Relaxed surfaces of Ca3S4In2 (P-3m1)

Miller indices refer to the conventional cell with roughly a = 4.0 Å, c = 15.8 Å. A slab's termination, or an adsorbate's site, needn't be the most stable one. Unless it was free, the lattice is the bulk crystal's, which may come from another functional.

A (0001) slab (3 Ca, 2 In and 4 S atoms), relaxed in r2SCAN+rVV10:
9
Lattice="4.0435 0 0 -2.0218 3.5018 0 0 0 28.0486" pbc="T T F"
In 2.022 1.167 7.436
S 0 0 9.147
Ca 0 2.335 10.767
S 2.022 1.167 12.396
Ca 0 0 14.024
S 0 2.335 15.652
Ca 2.022 1.167 17.282
S 0 0 18.901
In 0 2.335 20.613
